Relaxed structures: amorphous SiO2/HfO2 with an oxide layer of 50% Eu and 50% Sr

Each slab has the added oxide between SiO2 below and HfO2 above. Learned potentials melted, quenched and relaxed it. DFT then relaxed only its middle, for up to 12 steps.

A slab (Eu4Hf24O106Si24Sr4), relaxed in r2SCAN:
162
Lattice="10.5 0 0 0 10.5 0 0 0 30" pbc="T T F"
O 7.487 4.775 5.498
O 4.785 4.361 5.608
O 6.222 2.207 5.771
O 9.976 4.324 5.932
O 2.153 3.563 5.968
O 9.567 6.902 5.964
Si 6.265 3.812 6.057
O 1.538 8.068 6.184
O 0.274 1.742 6.257
Si 8.825 5.439 6.261
O 6.051 10.086 6.33
O 8.296 1.01 6.424
O 9.984 9.557 6.353
Si 0.625 3.317 6.502
Si 3.409 4.463 6.49
O 2.889 5.972 6.512
O 4.306 8.141 6.588
Si 10.488 8.053 6.702
Si 9.77 0.587 6.845
Si 6.728 1.001 6.754
Si 2.859 7.511 6.952
Si 5.507 8.925 7.334
O 6.395 3.799 7.677
O 8.242 5.737 7.748
O 6.797 7.999 7.772
O 3.838 4.085 8.025
O 0.604 3.731 8.056
O 6.477 1.127 8.382
O 0.049 7.833 8.353
O 9.853 0.628 8.452
O 2.609 7.785 8.536
Si 7.15 6.618 8.565
Si 5.287 4.387 8.687
O 4.895 9.647 8.652
O 5.663 5.964 8.753
Si 1.288 8.097 9.389
Si 5.802 0.171 9.509
Si 0.76 3.211 9.635
Si 0.001 0.167 9.842
O 1.305 9.696 9.757
O 7.858 7.325 9.913
O 5.297 3.828 10.182
O 6.957 9.812 10.204
O 2.2 3.383 10.263
O 0.4 1.665 10.364
O 10.135 4.116 10.37
O 9.443 9.679 10.612
O 4.965 0.885 10.681
O 1.247 7.131 10.663
Si 8.071 8.765 10.688
O 7.66 4.674 10.841
Si 6.267 4.059 11.456
Si 9.153 4.692 11.485
O 9.747 6.124 12
O 6.381 2.567 12.136
Si 0.877 6.427 12.089
Si 5.266 1.34 12.232
O 7.837 8.559 12.278
Eu 2.065 2.986 12.392
O 1.631 5.096 12.529
O 5.789 5.018 12.631
O 8.987 3.733 12.774
O 3.938 1.899 12.96
O 5.929 0.147 13.108
Sr 5.921 7.286 13.248
O 1.276 7.57 13.194
O 0.318 2.014 13.64
Hf 7.966 10.053 13.696
O 8.186 1.565 14.036
Si 9.371 2.678 13.954
O 3.579 6.744 14.458
O 9.723 9.688 14.477
Sr 6.504 3.724 14.63
Si 2.118 7.576 14.569
O 7.062 9.042 15.037
O 2.535 9.113 15.019
Eu 0.835 0.369 15.321
O 9.182 3.57 15.314
O 5.979 6.058 15.32
Sr 4.899 10.144 15.432
O 4.176 4.246 15.667
Si 4.416 5.879 15.658
O 1.725 2.599 15.929
O 1.283 7.044 15.852
Sr 9.128 8.149 16.339
O 10.151 1.216 17.038
O 4.531 1.416 17.049
Hf 3.294 2.941 16.962
O 3.853 6.495 17.037
Eu 10.353 3.332 17.139
O 0.619 9.364 17.159
Hf 2.321 8.183 17.317
O 3.985 9.255 17.421
O 2.224 1.447 18.442
O 2.774 4.212 18.41
O 8.731 7.312 18.613
Hf 0.418 0.275 18.72
O 8.866 4.417 18.661
Hf 3.923 0.244 18.811
O 5.749 4.528 18.811
O 2.225 6.935 18.864
O 5.745 7.067 18.899
O 2.147 9.528 19.048
O 6.049 10.175 18.984
O 8.831 10.184 18.986
Hf 4.019 5.866 19.082
Hf 7.423 5.931 19.249
O 10.477 2.144 19.53
Si 7.432 0.289 19.618
O 4.35 1.956 19.926
O 7.407 1.889 19.973
Eu 2.169 3.038 20.246
Hf 5.685 3.288 20.379
Hf 9.238 3.437 20.373
Hf 9.182 8.35 20.377
Hf 5.625 8.411 20.434
Hf 2.012 8.161 20.516
O 3.938 7.23 20.647
O 0.271 7.277 20.65
O 0.326 9.835 20.749
O 4.025 4.517 20.815
O 7.434 7.248 20.793
O 4.063 9.793 20.768
O 0.377 4.376 20.903
O 7.44 4.513 20.866
O 7.419 9.814 20.951
O 2.176 3.342 22.518
O 5.678 3.339 22.516
O 9.173 3.341 22.515
O 2.18 8.592 22.522
O 5.674 8.591 22.516
O 9.175 8.59 22.519
O 2.176 0.62 22.714
O 5.674 0.619 22.715
O 9.175 0.617 22.712
O 2.177 5.87 22.712
O 5.676 5.868 22.71
O 9.176 5.869 22.713
Hf 0.425 4.757 23
Hf 3.926 4.756 22.999
Hf 7.425 4.756 22.999
Hf 0.426 10.007 23.003
Hf 3.925 10.005 23.004
Hf 7.424 10.006 23
Hf 2.176 2.093 24.103
Hf 5.675 2.093 24.103
Hf 9.175 2.094 24.1
Hf 2.178 7.341 24.105
Hf 5.676 7.342 24.101
Hf 9.176 7.342 24.104
O 0.425 0.948 24.527
O 3.924 0.946 24.529
O 7.426 0.947 24.525
O 0.423 3.389 24.474
O 3.927 3.388 24.474
O 7.426 3.39 24.477
O 0.427 6.197 24.527
O 3.927 6.195 24.525
O 7.426 6.197 24.525
O 0.425 8.638 24.478
O 3.929 8.637 24.48
O 7.423 8.639 24.475

A slab (Eu4Hf24O106Si24Sr4), relaxed in r2SCAN:
162
Lattice="10.5 0 0 0 10.5 0 0 0 29" pbc="T T F"
O 8.751 1.072 5.127
O 0.899 1.515 5.244
O 9.747 3.645 5.335
O 7.981 8.925 5.405
O 6.188 0.344 5.605
O 9.071 6.394 5.611
O 3.649 1.097 5.659
Si 9.928 2.061 5.715
Si 7.746 10.481 5.844
O 7.373 4.471 5.984
Si 8.949 4.845 6.116
Si 2.13 1.106 6.242
Si 8.864 7.868 6.286
O 10.311 8.581 6.365
Si 5.07 1.144 6.457
O 5.533 2.681 6.623
O 1.906 10.106 6.819
Si 6.373 3.944 7.134
O 9.815 1.931 7.344
O 2.064 2.247 7.376
O 8.029 0.079 7.45
O 5.334 5.141 7.475
Si 0.784 9.171 7.502
O 9.45 4.824 7.673
O 8.181 7.773 7.771
O 4.922 0.519 7.957
O 1.421 7.861 8.188
Si 9.256 0.728 8.283
O 7.304 3.575 8.428
O 10.433 10.126 8.514
O 3.167 4.187 8.624
Si 4.35 5.271 8.743
Si 2.384 2.801 8.839
O 3.718 6.763 8.823
Si 8.492 4.522 8.974
Si 2.675 7.897 9.224
O 3.282 9.395 9.308
Si 4.142 0.292 9.357
Si 8.28 7.476 9.361
O 3.231 1.623 9.602
O 7.882 5.892 9.571
O 1.004 2.929 9.667
O 9.881 7.578 9.715
O 9.154 1.302 9.792
O 5.135 5.198 10.149
O 9.185 3.81 10.218
Si 10.111 2.506 10.407
O 7.353 8.213 10.401
O 5.155 0.146 10.599
O 1.916 7.546 10.65
Si 0.369 7.212 10.911
O 0.117 5.674 11.49
Eu 6.151 6.575 11.562
O 10.465 2.159 11.92
Si 5.12 10.044 12.106
O 5.131 8.465 12.242
O 10.207 7.871 12.299
O 3.791 0.226 12.846
Si 9.709 6.337 12.801
Sr 9.386 10.286 12.76
O 6.36 0.287 12.925
O 8.14 6.17 12.861
Eu 1.103 3.756 13.043
O 5.729 2.911 13.231
O 3.176 3.754 13.515
O 5.145 5.5 13.577
O 1.151 10.114 13.607
Si 6.516 1.639 13.834
O 8.157 1.853 13.77
Si 4.707 3.974 13.957
O 0.149 5.735 13.964
Si 2.699 10.393 13.964
O 0.098 2.813 14.769
O 7.285 8.591 14.859
O 3.055 9.043 14.865
Si 8.995 2.573 15.011
Sr 6.907 5.967 15.212
O 9.748 9.399 15.209
O 2.456 0.9 15.263
O 8.409 4.042 15.285
Sr 3.215 6.446 15.284
O 6.01 1.413 15.355
O 4.893 3.823 15.625
Hf 1.106 9.635 15.798
Sr 5.33 9.607 15.809
Si 8.482 8.651 15.889
O 1.882 4.546 16.125
Eu 10.28 5.099 16.083
O 8.871 1.533 16.226
O 8.953 7.101 16.319
O 5.199 7.274 16.431
O 1.384 7.809 16.564
Eu 1.812 2.493 16.849
Hf 5.511 2.501 17.111
O 8.102 9.151 17.414
O 0.69 0.245 17.467
O 3.838 1.402 17.741
O 7.225 3.452 17.709
O 10.278 3.261 17.752
O 6.759 1.01 17.925
O 7.031 6.008 17.966
Hf 8.604 2.063 18.098
O 10.448 5.936 18.169
O 3.435 6.403 18.257
Hf 5.369 7.257 18.344
Hf 8.656 7.277 18.408
Hf 1.556 7.303 18.489
O 4.984 9.273 18.466
O 5.023 3.705 18.818
O 1.946 3.619 19.097
O 10.279 8.31 19.099
O 2.231 9.066 19.115
Hf 3.617 0.116 19.3
Hf 6.889 10.088 19.331
Hf 7.026 4.606 19.435
O 7.059 8.12 19.392
Hf 0.354 10.181 19.376
Hf 0.049 4.417 19.493
Hf 3.485 4.782 19.527
O 8.887 0.519 19.611
O 8.732 3.386 19.752
O 1.83 0.907 19.998
O 5.337 5.936 20.012
O 8.707 5.922 19.988
O 5.35 0.725 20.08
O 1.7 5.967 20.061
O 0.066 4.779 21.621
O 3.558 4.771 21.618
O 7.059 4.773 21.616
O 0.058 10.028 21.616
O 3.559 10.023 21.613
O 7.063 10.022 21.614
O 3.561 2.049 21.81
O 7.062 2.049 21.81
O 0.061 2.056 21.807
O 0.062 7.304 21.809
O 3.561 7.298 21.812
O 7.062 7.299 21.81
Hf 1.809 0.938 22.096
Hf 5.31 0.936 22.097
Hf 8.813 0.936 22.099
Hf 1.811 6.186 22.104
Hf 5.311 6.185 22.101
Hf 8.813 6.187 22.1
Hf 0.062 3.522 23.202
Hf 3.56 3.521 23.201
Hf 7.062 3.52 23.199
Hf 0.062 8.774 23.2
Hf 3.562 8.772 23.198
Hf 7.063 8.771 23.199
O 1.809 2.372 23.625
O 5.311 2.372 23.624
O 8.813 2.373 23.627
O 1.811 4.815 23.581
O 5.309 4.813 23.574
O 8.808 4.814 23.571
O 1.811 7.626 23.628
O 5.312 7.623 23.624
O 8.813 7.623 23.627
O 1.81 10.066 23.568
O 5.311 10.064 23.57
O 8.809 10.065 23.574

A slab (Eu4Hf24O106Si24Sr4), relaxed in r2SCAN:
162
Lattice="10.5 0 0 0 10.5 0 0 0 30" pbc="T T F"
O 8.5 3.417 5.272
O 6.526 1.433 5.79
Si 7.221 2.867 6.191
O 3.839 0.305 6.36
O 5.876 3.805 6.404
Si 9.366 3.855 6.661
Si 5.399 0.698 6.756
O 9.153 5.465 6.813
O 0.466 3.497 6.881
O 6.089 9.77 7.024
O 1.533 9.385 7.211
Si 2.679 0.043 7.508
O 8.234 2.994 7.543
O 3.312 3.668 7.504
O 7.688 7.738 7.602
O 1.906 1.447 7.739
Si 4.943 3.433 7.715
Si 1.785 3.06 7.806
O 5.182 1.82 7.947
Si 8.811 6.591 7.934
O 10.291 7.312 8.127
Si 6.584 8.789 8.191
Si 1.046 8.331 8.39
O 2.461 7.602 8.833
O 5.242 8.067 8.814
O 5.672 4.279 8.895
O 3.459 9.999 8.854
O 8.081 5.749 9.132
O 7.314 9.8 9.24
O 1.367 3.552 9.303
Si 3.756 8.474 9.385
O 0.505 9.265 9.604
Si 7.007 4.718 9.76
O 7.793 3.448 10.401
O 3.478 3.63 10.785
Si 1.856 3.753 10.838
Si 7.517 9.848 10.844
O 6.42 5.598 11.008
O 3.8 8.441 10.986
Si 10.411 8.892 11.072
O 7.855 0.882 11.218
O 5.659 2.307 11.219
O 8.795 8.958 11.172
O 0.143 7.293 11.276
Si 7.267 2.359 11.503
O 1.553 5.191 11.475
O 6.237 9.227 11.627
Si 4.496 3.126 11.912
O 1.364 2.631 11.964
Si 4.857 8.588 12.204
O 0.575 9.81 12.177
Si 0.914 6.404 12.363
Si 5.993 5.727 12.525
O 5.083 7.043 12.774
O 5.006 4.416 12.856
O 3.771 2.149 12.98
O 7.534 2.756 13.017
O 1.919 7.268 13.262
Si 2.188 2.309 13.389
O 10.391 5.706 13.439
O 4.278 9.441 13.421
O 7.156 5.771 13.636
Sr 9.666 2.144 13.904
O 1.586 1.064 14.214
Eu 1.048 9.36 14.197
O 2.058 3.544 14.407
Sr 3.324 5.604 14.559
O 9.434 10.165 14.755
O 6.622 10.296 15.033
Sr 5.967 2.593 15.05
Si 10.276 5.578 15.056
Si 7.405 5.991 15.228
Hf 4.666 9.814 15.344
O 9.811 4.097 15.394
O 8.948 6.518 15.519
Si 8.128 0.025 15.655
O 6.501 7.281 15.723
O 2.8 8.835 15.75
O 4.139 1.048 15.774
O 8.175 1.663 15.923
O 1.045 6.261 15.866
O 7.046 4.696 16.091
O 4.096 3.859 16.326
Eu 2.521 2.426 16.501
O 4.16 6.633 16.722
Si 5.536 7.413 17.037
Hf 2.196 7.498 17.125
O 8.213 9.69 17.073
O 5.204 8.998 17.24
Eu 8.709 3.472 17.324
O 0.62 3.184 17.54
O 0.631 8.522 17.78
Sr 8.923 7.46 17.96
Eu 4.725 4.666 18.308
O 6.233 6.703 18.314
O 2.362 5.929 18.511
O 6.097 0.88 18.706
O 8.985 1.806 18.715
O 2.948 0.454 18.811
O 6.534 3.527 18.819
O 9.711 5.133 18.774
Hf 7.916 0.018 18.881
O 2.924 3.22 18.89
O 3.006 8.404 18.861
Hf 1.194 4.355 18.978
Hf 1.245 9.734 19.346
Hf 4.71 9.888 19.261
O 6.729 8.965 19.591
O 9.757 10.028 19.639
Hf 6.322 2.26 20.339
O 4.495 6.048 20.287
Hf 3.034 1.881 20.415
Hf 2.71 7.032 20.425
Hf 6.141 7.201 20.4
Hf 9.776 1.64 20.537
O 8.079 6.668 20.486
O 1.194 0.923 20.566
O 0.989 5.913 20.648
O 4.665 0.777 20.706
O 0.617 3.401 20.718
O 7.86 0.915 20.805
Hf 9.508 5.372 20.752
O 4.595 3.272 20.938
O 1.381 8.605 20.914
O 4.549 8.551 20.886
O 8.319 3.607 20.977
O 2.822 2.124 22.559
O 6.319 2.128 22.562
O 9.825 2.131 22.558
O 2.824 7.376 22.55
O 6.323 7.379 22.555
O 9.823 7.381 22.558
O 2.823 4.65 22.746
O 6.325 4.654 22.749
O 6.325 9.907 22.747
O 9.825 9.908 22.745
O 9.822 4.658 22.756
O 2.825 9.902 22.753
Hf 1.07 3.539 23.041
Hf 4.573 3.535 23.04
Hf 8.074 3.542 23.043
Hf 1.074 8.79 23.037
Hf 4.575 8.789 23.037
Hf 8.075 8.79 23.037
Hf 2.824 0.873 24.143
Hf 6.325 0.873 24.143
Hf 9.825 0.874 24.139
Hf 2.824 6.123 24.134
Hf 6.324 6.126 24.138
Hf 9.824 6.128 24.143
O 1.07 2.167 24.515
O 4.569 2.168 24.519
O 8.076 2.166 24.513
O 1.076 7.418 24.509
O 4.573 7.418 24.508
O 8.073 7.42 24.511
O 1.076 4.977 24.567
O 4.574 4.977 24.561
O 8.072 4.978 24.572
O 1.072 10.224 24.566
O 4.577 10.226 24.564
O 8.075 10.225 24.565

A slab (Eu4Hf24O106Si24Sr4), relaxed in r2SCAN:
162
Lattice="10.5 0 0 0 10.5 0 0 0 29" pbc="T T F"
O 1.021 2.878 5.244
O 8.848 3.365 5.224
O 9.662 0.844 5.375
O 3.728 3.622 5.41
O 1.872 5.429 5.431
O 8.934 8.699 5.372
O 8.555 5.945 5.454
O 5.6 1.878 5.712
O 6.349 4.383 5.706
Si 10.038 2.383 5.764
Si 2.183 3.877 5.84
Si 7.954 4.515 5.97
O 3.03 7.819 6.058
Si 8.817 10.15 6.106
Si 5.149 3.364 6.158
Si 9.135 7.288 6.173
O 4.617 9.996 6.227
O 7.244 10.468 6.223
Si 1.817 6.752 6.386
O 0.26 7.228 6.351
Si 5.798 0.552 6.603
Si 4.233 8.568 6.893
O 5.679 7.827 7.088
O 10.024 2.492 7.392
O 2.139 3.711 7.461
O 8.223 7.359 7.532
O 8.171 4.303 7.586
O 9.385 9.998 7.608
O 4.959 3.397 7.786
O 2.187 6.271 7.898
O 5.723 0.973 8.185
Si 9.48 3.697 8.334
Si 6.803 7.678 8.257
O 0.044 4.913 8.437
O 3.749 8.803 8.407
O 1.15 9.013 8.405
Si 1.66 4.864 8.493
Si 5.229 2.312 8.945
Si 10.202 9.527 8.889
O 6.383 6.38 9.135
O 6.948 8.955 9.241
Si 2.477 8.938 9.317
O 9.567 8.354 9.753
O 10.306 0.373 9.861
O 3.931 2.149 9.91
O 6.41 2.81 9.882
O 8.963 3.338 9.851
O 2.772 10.338 9.993
O 2.094 4.7 10.071
O 2.616 7.769 10.428
Si 7.607 3.4 10.75
Si 6.375 6.286 10.725
Si 3.027 1.159 10.796
Si 7.094 9.084 10.858
O 7.126 4.94 11.207
O 5.621 9.714 11.186
O 1.574 1.649 11.275
O 4.871 6.46 11.275
Si 0.324 0.502 11.406
O 7.235 7.5 11.412
Si 1.591 5.042 11.608
O 0.182 5.798 11.709
Si 3.519 7.281 11.664
O 8.167 9.803 11.793
Eu 9.894 7.883 11.879
O 0.836 9.566 11.94
O 3.756 0.744 12.224
O 7.613 2.713 12.193
O 2.601 6.198 12.409
Si 4.734 9.955 12.505
O 10.018 1.157 12.648
O 3.912 8.514 12.697
O 1.689 3.962 12.787
Eu 7.952 0.966 13.42
Sr 7.153 4.624 13.791
O 5.59 10.307 13.798
Sr 1.769 1.885 13.861
O 10.238 7.486 14.075
Eu 0.849 5.643 14.34
O 9.393 4.513 14.533
O 8.94 1.927 15.149
O 5.327 5.584 15.073
O 6.089 2.754 15.278
Sr 4.254 7.817 15.29
Si 9.622 3.312 15.586
O 0.751 3.147 15.712
Sr 0.179 9.073 15.675
Eu 5 0.79 15.841
O 2.299 6.496 15.827
O 3.358 2.798 15.85
O 2.869 9.931 15.853
Hf 4.907 4.08 16.173
O 6.68 9.932 16.312
O 9.061 3.898 17.022
Hf 1.925 3.054 17.381
O 1.259 1.086 17.588
O 0.982 4.877 17.622
O 9.09 8.637 17.593
O 3.555 4.678 17.743
O 3.828 8.072 17.744
O 1.197 8.233 17.667
O 3.867 0.951 17.785
O 8.993 1.18 17.883
O 6.103 4.021 17.877
Hf 2.278 6.491 17.863
Hf 2.502 9.906 17.908
Hf 7.715 10.044 17.977
Hf 7.788 2.872 18.087
O 6.48 1.388 18.233
O 6.053 6.401 19.174
Hf 10.209 8.2 19.242
O 6.182 9.603 19.226
Hf 10.462 1.082 19.278
O 0.855 2.962 19.262
Hf 4.861 4.8 19.344
Hf 10.292 4.859 19.319
Hf 4.94 0.973 19.404
Hf 5.006 8.002 19.381
O 0.967 6.502 19.477
O 0.995 9.899 19.459
O 9.014 6.4 19.737
O 4.116 2.863 19.794
O 8.714 3.192 19.758
O 3.57 6.378 19.777
O 3.659 9.868 19.787
O 8.952 9.938 19.825
O 4.862 1.177 21.442
O 10.11 1.174 21.422
O 4.86 4.675 21.441
O 10.11 4.669 21.426
O 4.863 8.171 21.44
O 10.11 8.174 21.424
O 2.334 1.173 21.629
O 7.581 1.17 21.626
O 2.336 4.669 21.631
O 7.581 4.671 21.619
O 2.337 8.174 21.631
O 7.582 8.17 21.616
Hf 3.452 2.921 21.927
Hf 8.699 2.921 21.904
Hf 3.453 6.422 21.924
Hf 8.7 6.42 21.904
Hf 3.451 9.923 21.923
Hf 8.698 9.92 21.903
Hf 0.858 1.17 23.012
Hf 6.117 1.169 23.023
Hf 0.862 4.668 23.014
Hf 6.118 4.67 23.02
Hf 0.861 8.171 23.012
Hf 6.119 8.168 23.019
O 2.009 2.918 23.448
O 4.823 2.924 23.401
O 7.266 2.921 23.437
O 10.067 2.92 23.379
O 2.008 6.421 23.441
O 4.822 6.422 23.4
O 7.266 6.42 23.435
O 10.068 6.421 23.378
O 2.007 9.921 23.445
O 4.822 9.923 23.395
O 7.265 9.915 23.437
O 10.066 9.926 23.377

A slab (Eu4Hf24O106Si24Sr4), relaxed in r2SCAN:
162
Lattice="10.5 0 0 0 10.5 0 0 0 29" pbc="T T F"
O 0.058 4.29 5.131
O 0.013 8.662 5.123
O 9.067 2.102 5.239
O 8.322 10.027 5.202
O 1.52 6.485 5.374
O 8.272 7.332 5.397
O 6.614 1.457 5.521
O 2.605 4.09 5.496
O 2.578 8.879 5.463
O 8.034 4.657 5.593
Si 9.26 3.594 5.8
Si 9.034 8.709 5.772
Si 8.101 0.973 5.875
Si 1.323 4.971 5.87
Si 1.286 8.006 5.851
O 4.821 10.1 5.886
O 4.25 2.17 5.98
O 4.728 7.453 6.017
O 4.949 4.838 6.319
Si 3.943 8.838 6.313
Si 5.319 1.043 6.376
Si 3.852 3.66 6.408
Si 8.076 6.075 6.4
Si 5.199 6.271 7.023
O 6.773 6.34 7.284
O 9.481 3.463 7.417
O 9.126 8.83 7.397
O 8.233 0.871 7.498
O 1.112 4.947 7.499
O 9.29 6.03 7.482
O 1.049 8.034 7.464
O 3.565 8.89 7.892
O 5.707 0.946 7.966
O 3.523 3.583 7.968
Si 10.117 4.784 8.121
Si 10.39 8.672 8.399
O 4.507 6.543 8.47
Si 7.152 0.854 8.717
O 1.491 1.993 8.745
O 0.327 10.138 8.949
Si 3.83 7.857 9.123
Si 2.607 3.164 9.242
O 7.529 2.274 9.47
O 9.638 4.322 9.637
O 10.169 7.7 9.615
Si 1.257 0.685 9.714
O 7.165 10.059 9.688
O 2.036 4.553 9.91
O 2.557 7.25 9.927
O 4.893 8.541 10.102
O 2.69 0.034 10.175
Si 8.445 3.342 10.307
O 3.506 2.5 10.476
Si 5.939 9.602 10.711
Si 2.083 5.932 10.777
O 5.19 0.547 10.905
O 7.395 4.386 10.993
O 0.721 1.211 11.133
Si 3.644 0.969 11.153
Si 10.019 7.479 11.21
O 8.605 6.747 11.286
O 9.052 2.425 11.498
O 0.708 6.362 11.532
O 3.132 5.691 11.992
Si 7.869 5.578 12.094
O 10.112 8.778 12.113
O 6.501 9.026 12.069
Si 10.499 2.18 12.244
Sr 5.116 4.127 12.227
O 0.755 3.523 12.626
O 6.498 6.142 12.635
O 3.314 0.833 12.71
Sr 8.306 10.207 13.076
O 8.825 4.882 13.157
Sr 1.511 9.681 13.318
O 10.232 1.166 13.477
Si 3.109 6.345 13.542
O 3.206 7.944 13.495
Eu 5.693 7.84 13.873
Hf 0.083 4.844 14.103
O 4.532 5.868 14.116
O 4.992 2.951 14.231
O 2.074 5.48 14.445
O 6.154 10.092 14.663
Eu 4.374 1.058 14.895
O 10.186 6.714 14.88
O 10.37 3.537 15.432
O 8.856 9.817 15.483
O 7.15 7.701 15.612
O 1.536 10.334 15.649
Eu 3.965 4.342 15.681
Eu 10.23 1.365 15.771
Hf 9.148 7.754 16.111
O 3.119 2.289 16.256
Hf 6.998 9.979 16.497
O 5.901 1.154 16.922
O 5.239 5.621 16.92
O 5.494 8.852 17.231
O 8.532 6.238 17.385
O 0.078 8.404 17.403
Hf 6.465 6.963 17.571
Hf 1.59 9.818 17.578
O 8.387 1.15 17.802
O 0.685 1.232 17.763
O 3.127 4.455 17.831
Sr 1.391 6.168 17.942
O 2.792 8.306 17.911
O 8.015 8.71 17.994
Hf 3.071 2.366 18.226
O 3.224 0.327 18.485
O 9.757 3.661 18.485
Hf 6.54 1.624 18.751
Hf 4.344 9.081 18.973
Hf 9.854 1.831 19.091
O 4.883 2.89 19.072
O 6.689 5.532 19.061
O 4.945 7.193 19.056
Hf 8.668 5.158 19.154
Hf 4.426 5.287 19.174
Hf 9.564 8.545 19.301
O 1.708 2.892 19.516
O 10.137 6.713 19.53
O 6 10.388 19.544
O 0.638 9.756 19.576
O 7.497 3.167 19.796
O 2.639 5.958 20.06
O 8.42 0.787 20.58
O 3.389 9.151 20.848
O 0.337 1.376 20.93
O 0.081 4.581 21.07
O 8.361 5.678 21.079
O 8.533 8.509 21.135
O 4.944 4.892 21.195
O 5.848 8.266 21.276
Hf 1.451 3.061 21.441
Hf 6.435 3.374 21.462
Hf 6.878 10.112 21.544
Hf 1.737 10.216 21.476
O 5.741 1.452 21.616
Hf 1.343 6.323 21.698
O 0.885 8.291 21.812
O 2.764 1.612 21.968
Hf 7.015 6.795 22.224
Hf 9.435 1.297 22.386
O 2.379 4.518 22.447
O 8.069 2.792 22.508
Hf 9.224 4.605 22.604
Hf 4.223 8.432 22.679
Hf 9.608 8.575 22.845
O 6.946 4.868 22.91
O 2.927 6.845 22.905
Hf 4.35 1.202 23.049
O 0.031 2.985 23.029
Hf 4.234 5.105 23.01
O 0.256 10.347 22.997
O 10.307 6.265 23.09
O 8.257 10.253 23.052
O 3.028 9.994 23.209
O 5.542 10.013 23.17
O 5.312 6.818 23.443
O 4.681 3.152 23.524
O 8.074 7.553 23.616

A slab (Eu4Hf24O106Si24Sr4), relaxed in r2SCAN:
162
Lattice="10.5 0 0 0 10.5 0 0 0 29" pbc="T T F"
O 4.976 3.59 5.213
O 7.311 4.863 5.265
O 5.118 6.359 5.274
O 6.064 8.851 5.325
O 5.819 0.955 5.414
O 8.28 0.032 5.546
O 8.697 2.614 5.519
O 0.345 1.408 5.592
O 3.318 1.573 5.691
Si 5.746 4.946 5.73
O 3.46 8.271 5.928
Si 4.845 2.131 5.965
O 9.864 5.05 6.023
Si 5.002 7.804 6.003
Si 6.719 10.214 5.95
Si 9.296 1.217 6.095
Si 8.514 4.124 6.077
Si 1.825 1.175 6.269
O 1.703 10.051 6.275
O 1.164 7.209 6.48
Si 2.095 8.552 6.755
Si 0.31 5.913 7.054
O 5.679 4.941 7.362
O 5.481 2.404 7.475
O 1.847 2.175 7.557
O 7.958 3.794 7.574
O 5.318 7.782 7.603
O 6.62 9.999 7.587
O 9.252 0.925 7.725
O 1.253 4.799 7.787
Si 6.4 3.652 8.046
O 9.771 6.56 8.08
O 2.117 8.838 8.354
Si 1.799 3.466 8.536
Si 5.643 9.071 8.536
O 8.858 8.914 8.754
O 4.357 10.012 8.854
Si 8.808 0.03 9.053
O 3.257 3.729 9.285
Si 9.395 7.509 9.362
O 6.177 3.691 9.624
Si 2.93 9.576 9.57
O 0.752 2.838 9.666
O 7.629 0.801 9.804
O 2.244 0.546 9.884
O 10.13 0.407 9.958
Sr 8.7 2.98 9.966
O 6.171 8.641 9.966
Si 0.912 1.286 10.335
Si 4.543 3.711 10.409
O 8.393 6.777 10.493
O 0.02 7.747 10.568
O 3.285 8.81 10.892
Sr 5.509 0.256 11.086
O 4.679 2.409 11.3
O 4.69 5.023 11.296
Sr 4.956 7.309 11.68
Si 9.34 7.449 11.739
O 0.73 1.587 11.899
O 8.721 8.972 12.045
O 8.792 2.847 12.301
Si 10.049 2.07 12.909
Sr 6.472 3.878 13.104
O 9.544 6.663 13.098
O 7.073 0.252 13.166
Si 8.49 9.892 13.332
O 6.668 6.318 13.622
O 9.516 0.669 13.652
O 4.783 9.85 13.791
O 0.372 2.952 13.966
Si 5.861 0.408 14.31
O 4.078 6.955 14.288
O 5.276 1.998 14.373
O 8.634 9.073 14.712
Si 5.562 6.49 14.79
O 2.894 3.017 15.062
Eu 8.597 6.543 15.17
Si 1.238 2.762 15.314
O 7.896 4.359 15.431
O 5.279 4.994 15.478
Si 4.154 2.121 15.63
Eu 3.663 8.992 15.622
O 6.604 0.317 15.728
Eu 2.882 5.626 15.765
O 6.143 7.663 15.768
O 0.787 1.308 15.902
O 1.838 7.6 15.884
Eu 8.997 0.409 16.033
O 3.681 0.664 15.975
O 0.962 4.189 16.067
Hf 6.724 4.106 16.924
O 4.925 2.704 17.006
O 7.542 2.137 17.31
O 9.802 6.5 17.27
O 4.352 6.548 17.43
O 7.196 6.053 17.45
O 10.129 9.665 17.504
O 4.878 9.425 17.622
O 7.477 9.446 17.61
O 2.164 9.571 17.578
O 2.252 2.549 17.726
Hf 0.977 7.789 17.737
Hf 6.269 0.58 17.825
O 10.166 2.428 17.84
O 1.881 5.876 17.829
Hf 6.131 7.725 17.888
Hf 1.109 0.795 18.021
Hf 0.97 4.078 18.133
O 7.732 4.17 18.824
Hf 8.737 6.045 18.98
Hf 8.701 2.449 19.143
Hf 3.713 2.632 19.15
Hf 3.502 6.011 19.182
Hf 8.856 9.423 19.168
Hf 3.514 9.486 19.159
O 7.679 0.69 19.346
O 2.396 7.796 19.299
O 2.533 0.779 19.439
O 5.028 0.93 19.421
O 7.636 7.708 19.355
O 2.414 4.204 19.546
O 4.903 4.299 19.482
O 10.197 7.805 19.533
O 10.258 0.657 19.611
O 10.115 4.436 19.575
O 4.942 7.759 19.616
O 3.801 2.54 21.232
O 9.053 2.536 21.231
O 3.804 6.033 21.226
O 9.051 6.038 21.226
O 3.801 9.549 21.224
O 9.05 9.548 21.222
O 1.077 2.538 21.43
O 6.327 2.535 21.42
O 1.074 6.035 21.423
O 6.325 6.031 21.427
O 1.075 9.539 21.42
O 6.324 9.534 21.424
Hf 5.208 0.785 21.712
Hf 10.458 0.788 21.715
Hf 5.209 4.281 21.717
Hf 10.46 4.285 21.718
Hf 5.214 7.783 21.713
Hf 10.462 7.788 21.71
Hf 2.545 2.536 22.817
Hf 7.792 2.532 22.813
Hf 2.546 6.035 22.809
Hf 7.797 6.032 22.812
Hf 2.546 9.54 22.807
Hf 7.797 9.537 22.809
O 1.393 0.785 23.241
O 3.835 0.788 23.186
O 6.641 0.785 23.238
O 9.084 0.784 23.187
O 1.396 4.289 23.244
O 3.837 4.287 23.19
O 6.644 4.28 23.242
O 9.084 4.287 23.186
O 1.399 7.788 23.232
O 3.838 7.789 23.179
O 6.65 7.783 23.238
O 9.089 7.789 23.179
